Relaxed structures: amorphous Ge35As15Sn15Te35

A learned potential made each cell by melting and quenching, and DFT then relaxed it at 0 K.

A cell of the glass, with its volume free (As14Ge34Sn15Te34), relaxed in r2SCAN+rVV10:
97
Lattice="14.1999 0 0 0 14.1999 0 0 0 14.1999" pbc="T T T"
Ge 11.016 0.025 0.18
Te 7.289 0.341 0.197
Te 8.725 9.074 0.38
Te 13.743 0.063 0.454
Te 5.322 4.354 0.462
Te 0.609 3.864 0.558
Sn 12.89 6.054 0.665
Ge 13.954 9.325 0.928
Ge 5.52 8.725 1.303
Ge 11.343 3.931 1.448
Ge 0.117 11.87 1.568
Ge 2.398 6.229 1.715
As 2.555 12.226 1.978
Ge 8.435 1.769 2.089
As 8.887 4.198 2.099
Sn 5.804 13.423 2.424
As 2.964 0.427 2.48
As 9.826 7.893 2.499
Te 3.124 8.829 2.525
As 10.431 0.433 2.595
Te 11.59 9.773 2.945
Sn 0.387 1.383 3.012
Te 0.087 6.692 3.131
Ge 5.709 4.322 3.182
Te 8.341 11.956 3.155
Ge 6.533 10.003 3.28
As 11.728 2.394 3.403
Te 3.074 4.646 3.815
Te 13.46 12.769 3.957
Te 6.707 1.541 4.079
Ge 8.118 8.473 4.333
Ge 9.843 3.78 4.379
Ge 2.914 11.748 4.454
As 3.582 14.118 4.826
Te 11.062 6.059 4.927
Te 6.599 6.424 5.026
Ge 13.333 8.792 5.001
Sn 13.719 4.618 5.216
Sn 3.816 7.489 5.238
Te 5.027 10.457 5.442
As 0.705 11.24 5.559
Sn 7.609 13.297 5.748
As 1.73 0.881 6.129
Te 10.502 13.829 6.055
As 8.739 3.485 6.622
Ge 8.823 9.002 6.711
Te 11.404 9.695 6.862
Te 4.55 3.572 6.989
Te 0.195 6.788 7.089
Ge 1.096 12.998 7.3
Ge 10.361 1.818 7.504
Ge 10.176 5.415 7.466
As 12.595 2.888 7.728
Ge 3.429 1.351 7.849
Te 7.689 11.027 8.086
Ge 5.087 13.595 8.077
Ge 8.551 7.138 8.302
Te 4.128 7.594 8.452
Te 3.084 11.722 8.46
Sn 2.539 5.149 8.795
As 13.269 13.308 8.767
Sn 10.456 12.428 8.863
Ge 6.345 6.347 9.164
Sn 6.404 3.573 9.305
Ge 12.831 6.582 9.335
Ge 11.995 9.049 9.437
Ge 13.534 1.446 9.513
Ge 11.571 4.394 9.486
As 1.83 1.317 9.708
Te 9.564 0.847 9.766
Ge 9.691 8.385 10.109
Ge 9.162 4.784 10.437
Ge 8.088 10.185 10.739
Te 5.834 13.573 10.694
As 4.216 4.361 10.915
Sn 0.272 9.855 10.873
Sn 5.382 10.256 11.169
Te 13.802 12.66 11.244
Te 0.53 6.45 11.28
Sn 2.812 13.288 11.263
Ge 12.45 2.852 11.393
Ge 2.416 2.856 11.462
Te 6.255 7.277 11.731
Te 9.332 12.17 11.899
Te 10.364 6.639 11.964
Ge 0.328 3.94 12.15
Sn 5.707 2.015 12.454
Te 8.829 3.137 12.567
Sn 3.753 6.206 12.893
Te 12.342 9.48 12.954
Te 2.066 9.416 13.291
Te 3.041 1.255 13.43
Ge 11.256 2.423 13.587
Ge 3.098 11.796 13.718
Sn 7.921 5.792 13.943
Te 5.654 11.085 14.019
Ge 10.546 11.199 14.126

A cell of the glass, with its volume free (As16Ge36Sn15Te36), relaxed in r2SCAN+rVV10:
103
Lattice="14.4377 0 0 0 14.4377 0 0 0 14.4377" pbc="T T T"
Te 10.593 11.048 0.144
As 5.771 12.175 0.346
As 11.791 4.276 0.385
Ge 9.86 8.501 0.36
Sn 3.49 10.685 0.369
Ge 13.679 13.899 0.516
Sn 9.719 2.464 0.629
Te 0.919 1.867 0.824
Ge 3.938 6.979 0.767
Ge 7.537 9.232 0.801
Te 4.145 4.309 0.956
Sn 13.153 6.638 1.183
Ge 13.485 11.422 1.563
As 6.116 7.487 1.777
Te 11.439 0.073 2.011
Te 1.972 7.69 2.321
Sn 4.444 14.223 2.297
Sn 12.675 2.953 2.645
As 10.764 7.943 2.589
Te 7.168 0.658 2.942
Sn 6.612 4.918 2.941
As 7.613 10.355 3.031
Ge 2.358 4.142 3.076
Ge 12.413 9.766 3.231
Ge 3.18 10.002 3.156
Te 1.106 12.249 3.251
Ge 5.522 9.117 3.503
Te 9.836 3.425 3.598
Te 13.736 5.515 3.883
As 3.278 1.898 4.022
Ge 5.698 2.618 4.138
Sn 0.456 0.567 4.181
Ge 9.295 8.978 4.389
Ge 11.014 5.764 4.453
Te 4.746 12.451 4.544
Ge 7.426 12.634 4.469
Ge 12.387 13.823 4.455
Te 4.04 5.761 4.608
Te 10.983 11.521 4.778
Te 8.094 6.627 5.247
Te 13.779 8.8 5.481
Ge 6.044 8.204 5.841
Ge 0.622 11.435 5.86
Ge 11.19 0.757 6.187
Te 13.055 2.768 6.19
Ge 3.029 1.708 6.485
Ge 8.897 1.818 6.485
As 6.403 2.976 6.516
Te 2.806 9.954 6.534
Ge 11.329 4.741 6.765
Ge 4.562 4.668 6.975
Sn 1.11 6.677 7.022
Te 7.194 10.29 7.007
Te 1.321 14.202 6.951
As 5.235 0.892 7.144
Sn 12.599 10.778 7.386
Te 8.111 13.749 7.379
Sn 4.853 11.956 7.718
As 2.386 3.688 7.885
Ge 13.002 6.104 7.979
Te 5.136 7.033 8.099
Ge 10.003 3.251 8.242
Sn 8.359 7.644 8.647
Te 11.929 14.06 8.594
Sn 14.348 2.244 8.864
Te 11.489 8.169 8.866
Ge 2.34 9.847 9.279
Ge 9.51 13.599 9.534
As 4.988 0.788 9.584
Ge 11.72 2.171 9.726
Te 8.558 4.858 9.783
Te 1.784 7.294 9.879
Te 0.216 11.336 9.87
Ge 3.37 2.685 9.965
As 7.063 2.113 10.128
Te 13.188 4.721 10.264
Sn 2.519 13.342 10.448
Te 4.537 10.672 10.475
Te 9.72 11.19 10.454
As 1.545 1.592 11.193
Te 4.424 4.715 11.249
Ge 8.805 0.771 11.285
Ge 14.135 6.86 11.514
Ge 12.115 8.405 11.481
Te 7.878 8.008 11.558
Ge 10.839 2.006 12.102
Ge 10.001 4.667 12.141
Ge 6.082 2.957 12.256
Sn 12.779 10.991 12.268
Ge 10.163 7.236 12.59
Te 12.451 14.063 12.578
Ge 8.734 11.747 12.825
As 5.654 13.629 12.808
Te 3.873 8.378 13.021
Sn 13.69 3.236 13.144
As 6.713 10.413 13.212
Ge 2.644 1.055 13.336
As 8.065 14.07 13.315
Te 2 12.901 13.387
Te 0.893 5.689 13.53
Te 7.747 4.443 13.711
As 5.053 1.337 13.953
Te 0.201 9.844 14.211

A cell of the glass, with its volume free (As14Ge34Sn15Te34), relaxed in r2SCAN+rVV10:
97
Lattice="14.158 0 0 0 14.158 0 0 0 14.158" pbc="T T T"
Ge 0.23 8.599 0.156
Te 9.429 4.3 0.559
Ge 5.971 6.145 0.621
As 0.557 11.064 0.55
Ge 6.223 1.539 0.697
As 3.287 3.858 0.745
Ge 10.559 7.734 0.653
As 4.173 0.039 0.781
Ge 3.339 6.367 0.788
As 10.581 12.003 1.231
Ge 5.595 12.171 1.396
Ge 11.383 5.683 1.84
Te 7.487 9.366 1.912
Te 3.618 10.421 1.878
Ge 10.096 9.698 2.04
Te 11.855 1.518 2.24
Ge 13.309 3.869 2.409
Ge 13.795 7.817 2.56
Ge 13.901 10.33 2.823
Ge 13.919 13.991 2.882
Te 7.402 0.97 2.985
Te 2.101 6.913 3.145
Ge 12.226 12.129 3.053
Te 6.419 5.4 3.202
Te 1.438 2.436 3.309
Ge 3.589 4.159 3.405
Sn 7.467 12.101 3.444
Sn 2.903 12.815 3.608
Sn 8.694 3.461 3.872
Sn 6.276 8.136 4.217
Te 10.629 5.812 4.431
Ge 10.676 9.319 4.445
Ge 3.748 9.516 4.466
Te 4.516 1.691 4.736
Ge 12.567 7.656 4.861
Te 1.186 10.809 5.005
Te 11.074 11.735 5.324
Te 5.205 11.758 5.265
Ge 12.251 3.482 5.477
Te 13.931 13.877 5.624
Ge 0.405 2.281 5.741
Te 10.486 1.315 5.786
Te 8.426 9.082 5.873
Sn 3.499 5.477 6.109
As 7.656 4.267 6.351
Te 0.639 5.365 6.599
Ge 2.704 1.882 6.72
Ge 6.129 2.421 6.703
Sn 0.018 8.37 7.418
As 7.063 0.274 7.497
Te 4.492 7.791 7.526
Ge 9.422 3.061 7.563
Sn 9.246 6.819 7.615
As 11.57 4.418 7.719
Te 2.725 13.585 7.75
Te 4.222 3.441 8.32
As 11.562 8.088 8.488
Sn 11.068 0.117 8.653
Te 13.907 11.276 8.683
Te 9.594 11.692 8.669
Ge 5.103 13.772 8.957
Ge 5.99 6.064 9.058
As 8.527 1.332 9.186
As 12.863 2.98 9.228
Te 5.75 11.228 9.263
Sn 1.08 4.521 9.375
Sn 2.953 10.12 9.401
Ge 11.676 10.325 9.542
Te 7.631 8.152 9.737
Ge 0.802 13.928 10.082
Te 0.534 7.319 10.213
Te 9.097 4.472 10.405
Sn 11.914 6.69 10.815
Ge 11.663 3.975 11.15
Sn 7.904 12.458 11.14
Ge 4.809 0.73 11.175
Te 2.39 1.855 11.243
Te 4.374 5.927 11.232
Sn 6.753 2.681 11.304
Ge 9.183 6.889 11.474
Ge 3.455 8.383 11.589
Te 1.94 11.973 11.643
Ge 11.572 10.274 12.049
Te 12.665 14.004 12.232
Te 9.062 10.223 12.585
Ge 4.12 13.092 12.679
Te 5.636 8.945 12.945
As 1.853 7.147 13.103
As 12.291 8.159 13.083
Te 8.148 0.913 13.168
As 5.956 11.541 13.16
Sn 11.517 2.358 13.453
Te 13.916 4.059 13.832
Ge 12.497 11.82 13.754
As 5.501 3.736 13.903
Ge 8.463 6.64 13.853
Sn 1.452 1.653 14.097

A cell of the glass, with its volume free (As16Ge36Sn15Te36), relaxed in r2SCAN+rVV10:
103
Lattice="14.5491 0 0 0 14.5491 0 0 0 14.5491" pbc="T T T"
Ge 5.887 11.975 0.527
Te 3.961 6.216 0.623
Ge 9.692 13.346 0.608
As 0.962 8.358 0.673
Sn 13.187 9.605 0.918
Ge 7.373 14.524 0.945
Te 4.393 1.422 0.952
Te 8.003 6.166 0.963
Ge 3.545 11.154 1.119
Te 11.041 3.127 1.159
Ge 5.957 7.83 1.178
Te 0.386 2.339 1.573
Te 9.466 10.76 1.643
Te 12.109 13.74 1.575
Ge 0.853 4.941 1.844
Sn 5.917 4.241 2.19
Sn 10.944 5.944 2.393
Ge 6.935 11.01 2.641
Ge 1.914 7.894 2.895
Te 7.511 1.811 2.991
Ge 2.958 5.571 3.076
As 3.499 9.812 3.225
Te 0.398 12.021 3.203
As 12.268 9.039 3.343
As 5.812 8.868 3.409
Te 3.957 13.531 3.612
Te 13.639 5.309 3.837
Sn 1.125 0.371 4.188
Ge 9.901 2.138 4.238
Ge 14.265 7.874 4.192
Ge 12.824 11.16 4.46
As 10.898 12.659 4.551
Sn 6.849 5.863 4.666
As 7.374 12.344 4.72
Te 12.878 1.488 5.011
Te 9.547 4.776 5.159
Sn 2.563 11.524 5.37
Sn 5.646 0.603 5.49
Te 1.953 3.317 5.572
Te 9.774 8.716 5.626
Ge 9.31 11.31 5.903
Ge 5.406 11.53 6.013
Te 3.743 7.055 6.293
Te 9.134 0.78 6.527
Te 6.055 3.726 6.526
Ge 11.623 14.15 6.478
Ge 7.55 7.687 6.581
Ge 13.856 8.03 6.636
Ge 3.25 1.353 6.865
Te 13.648 10.638 6.915
Te 1.364 13.997 7.01
Sn 14.401 2.299 7.338
As 6.41 9.664 7.449
Ge 1.54 7.735 7.659
Sn 8.979 3.632 7.896
Te 12.075 4.49 7.934
Ge 3.974 4.741 7.917
Te 5.347 13.382 7.94
Ge 12.017 7.236 8.278
As 9.468 11.838 8.362
Ge 4.638 8.385 8.485
As 7.846 6.332 8.643
Te 2.532 9.929 8.711
Ge 12.901 0.234 8.873
Ge 11.482 10.357 9.117
Ge 7.834 10.282 9.339
Ge 3.08 2.052 9.353
Ge 5.477 6.189 9.41
Sn 7.8 13.84 9.549
Sn 1.568 6.095 9.83
Te 10.725 1.377 9.929
Te 13.187 12.339 10.111
Te 5.529 2.468 10.23
Te 8.83 8.048 10.345
As 1.443 3.467 10.646
Te 13.548 7.08 10.575
Ge 14.302 1.386 10.8
Sn 12.357 4.09 10.821
Te 2.105 14.542 10.792
Te 6.441 11.6 11.033
Te 9.669 4.757 11.858
As 5.435 6.304 11.868
Te 3.078 7.456 11.857
Te 11.106 9.801 11.897
Te 1.87 11.358 12.246
Ge 4.733 3.919 12.262
Ge 11.065 0.915 12.478
Ge 12.028 12.155 12.488
As 9.901 13.312 12.669
As 2.369 3.683 12.895
As 13.424 0.845 13.115
As 7.611 1.403 13.351
Ge 9.675 2.703 13.448
Te 6.209 9.555 13.739
Sn 2.08 1.057 13.785
Sn 0.192 5.98 13.904
Sn 9.107 8.724 13.979
Ge 2.688 9.564 13.953
Ge 13.321 3.179 14.138
As 6.017 3.037 14.203
Te 12.014 7.108 14.446
Ge 13.529 12.229 14.515
Ge 1.589 12.688 14.496

A cell of the glass, with its volume free (As14Ge34Sn15Te34), relaxed in r2SCAN+rVV10:
97
Lattice="14.0596 0 0 0 14.0596 0 0 0 14.0596" pbc="T T T"
Ge 3.907 3.78 0.039
Te 0.38 1.74 0.082
Ge 5.743 5.365 0.685
Ge 5.312 7.849 0.681
Te 10.359 1.138 0.754
Sn 9.794 6.636 0.807
Ge 6.55 11.168 0.839
As 5.104 1.869 1.049
Te 12.086 4.676 1.021
Te 1.865 10.493 1.254
Sn 3.775 13.658 1.385
Sn 8.085 13.604 1.62
As 12.166 8.305 1.844
Ge 11.52 10.686 1.812
Te 7.6 8.799 1.883
Sn 0.889 7.954 2.442
Te 13.321 12.48 2.715
Te 1.495 4.646 2.949
As 5.302 11.938 2.902
As 8.657 4.927 2.956
Sn 14.025 2.102 3.083
As 6.21 4.984 3.082
Ge 5.815 2.566 3.242
Sn 10.713 2.75 3.195
Te 9.45 11.504 3.278
Te 4.192 8.219 3.647
Te 2.362 0.51 3.736
Ge 3.108 10.767 3.668
As 7.729 1.173 3.94
As 10.979 7.804 3.953
Ge 6.509 9.592 4.263
As 12.01 5.613 4.552
Ge 3.307 4.574 4.905
Ge 11.631 12.125 4.868
As 4.091 2.183 5.005
As 0.559 8.741 5.147
Ge 12.281 9.548 5.219
Sn 5.848 13.62 5.246
As 8.358 5.56 5.29
Te 10.861 0.72 5.62
Ge 7.737 7.926 5.836
Ge 13.951 6.481 5.904
Ge 3.462 7.075 6.05
Te 0.142 2.37 6.214
Te 0.229 12.595 6.413
Ge 8.554 1.88 6.464
As 10.471 5.833 6.472
Te 7.8 11.791 6.464
Ge 1.507 4.683 6.621
Te 3.87 11.111 6.617
Sn 6.443 4.105 6.903
Ge 2.103 0.541 6.964
Te 5.749 7.047 7.473
Ge 11.499 8.946 7.544
Ge 2.246 9.149 7.518
Ge 9.882 3.718 7.57
Ge 12.678 0.666 7.892
As 9.051 8.741 7.872
Te 12.906 6.846 8.268
Te 5.419 0.774 8.417
Sn 6.032 10.279 8.442
Ge 0.792 11.017 8.432
Ge 9.555 12.749 8.37
Ge 8.092 0.708 8.69
Te 2.716 5.172 8.915
Te 12.038 3.294 8.985
As 8.117 4.49 9.113
Te 12.399 10.603 9.523
Te 1.179 1.014 9.551
Ge 4.715 12.465 9.613
Ge 2.092 12.609 9.875
Sn 8.483 7.098 10.112
Te 3.358 9.272 10.21
Te 8.729 11.124 10.34
Ge 8.288 2.399 10.505
Sn 1.033 7.043 10.572
Te 11.475 0.017 11.096
Ge 10.701 2.541 11.12
Ge 4.54 6.908 11.089
Ge 3.78 0.899 11.175
Te 0.31 4.258 11.384
Te 4.9 3.296 11.677
Te 11.029 6.841 11.691
Sn 13.068 9.004 11.975
Te 5.582 12.986 12.18
Te 6.533 8.405 12.266
Te 1.265 12.043 12.296
Ge 9.255 12.891 12.296
Ge 11.955 4.353 12.465
Sn 7.204 1.802 13.05
Te 2.627 7.066 13.145
Ge 2.325 0.232 13.235
Sn 4.33 10.283 13.312
Te 10.848 10.799 13.322
Te 7.948 4.668 13.432
Sn 12.628 13.488 13.878
Ge 1.496 4.651 13.973

A cell of the glass, with its volume free (As16Ge36Sn15Te36), relaxed in r2SCAN+rVV10:
103
Lattice="14.3826 0 0 0 14.3826 0 0 0 14.3826" pbc="T T T"
Ge 9.81 0.669 0.107
Te 5.442 4.736 0.246
Te 12.787 13.887 0.311
Te 4.173 0.58 0.634
As 8.114 6.737 0.613
Ge 10.211 8.126 0.556
Ge 10.721 3.066 0.976
As 13.116 6.309 1.103
Ge 0.003 8.393 1.58
Sn 1.963 2.842 1.695
Te 2.455 7.561 1.726
Ge 9.632 5.135 1.799
Te 9.7 10.578 1.826
Ge 6.846 3.089 1.955
Sn 12.536 11.54 2.003
Te 8.387 14.008 2.397
Ge 14.307 0.671 2.514
As 11.213 6.898 2.515
Ge 0.052 4.776 2.572
Te 2.107 12.88 2.758
Te 12.463 2.921 2.943
Te 6.108 10.634 2.89
Ge 7.365 8.188 2.954
Sn 5.71 0.876 3.06
As 8.362 4.08 3.636
Te 5.232 6.831 3.842
Ge 14.363 9.61 3.855
Te 3.768 3.36 4.05
Te 12.643 13.435 4.311
Sn 9.722 1.66 4.433
Ge 4.157 9.285 4.38
Ge 9.892 10.096 4.507
Ge 0.522 11.972 4.554
Ge 1.733 7.98 4.76
Te 14.322 5.868 4.978
Sn 6.838 12.869 5.011
As 8.738 8.017 5.123
Te 0.745 1.805 5.282
Ge 3.344 0.913 5.355
Te 12.251 9.209 5.381
Sn 6.227 4.55 5.654
Sn 10.831 6.032 5.777
As 9.359 12.096 5.844
Sn 1.98 4.209 6.525
Te 7.675 1.025 6.564
Te 11.788 2.846 6.561
Ge 5.281 9.546 6.621
Te 1.194 12.34 7.105
Ge 7.622 8.851 7.181
Sn 12.508 11.867 7.179
Ge 13.541 0.754 7.27
Te 8.657 5.032 7.484
Te 5.19 12.064 7.532
Te 1.315 8.161 7.594
Te 4.232 2.129 7.665
As 9.104 10.718 7.849
Te 4.531 5.684 8.11
Ge 3.875 8.223 8.163
Te 11.831 7.186 8.44
Ge 10.287 3.323 8.649
As 0.084 4.376 8.797
Te 11.132 13.963 8.946
Ge 8.879 1.156 8.956
As 0.379 1.984 9.191
Ge 7.241 11.618 9.184
As 7.764 7.561 9.342
Ge 0.951 10.403 9.459
Ge 12.132 4.851 9.617
Ge 2.793 1.387 9.826
Te 12.659 10.376 9.825
Ge 10.048 8.657 10
Ge 1.614 5.704 10.325
Te 7.066 3.197 10.433
As 4.128 9.204 10.433
Ge 6.619 9.499 10.445
Ge 7.839 13.65 10.473
Sn 5.723 5.813 10.825
Te 1.305 12.878 11.089
Ge 3.866 11.812 11.153
Sn 13.616 0.791 11.349
Te 3.219 3.7 11.28
Ge 11.904 12.728 11.291
Te 5.502 14.108 11.592
Te 10.806 2.006 11.787
Sn 0.956 8.589 11.773
As 12.294 5.685 11.99
As 3.531 7.586 12.236
Ge 10.583 7.494 12.338
Te 9.343 12.594 12.331
Ge 8.696 3.671 12.451
As 0.276 6.105 12.48
As 8.494 6.12 12.576
Te 7.251 9.508 12.97
Ge 5.415 2.343 13.133
Te 0.181 2.723 13.332
Ge 12.138 3.64 13.422
Te 3.752 11.025 13.779
Te 13.94 10.095 13.942
As 7.754 2.18 14.19
Sn 2.56 5.154 14.241
Ge 4.908 8.563 14.175
Sn 1.128 12.67 14.18
Sn 6.157 12.764 14.234
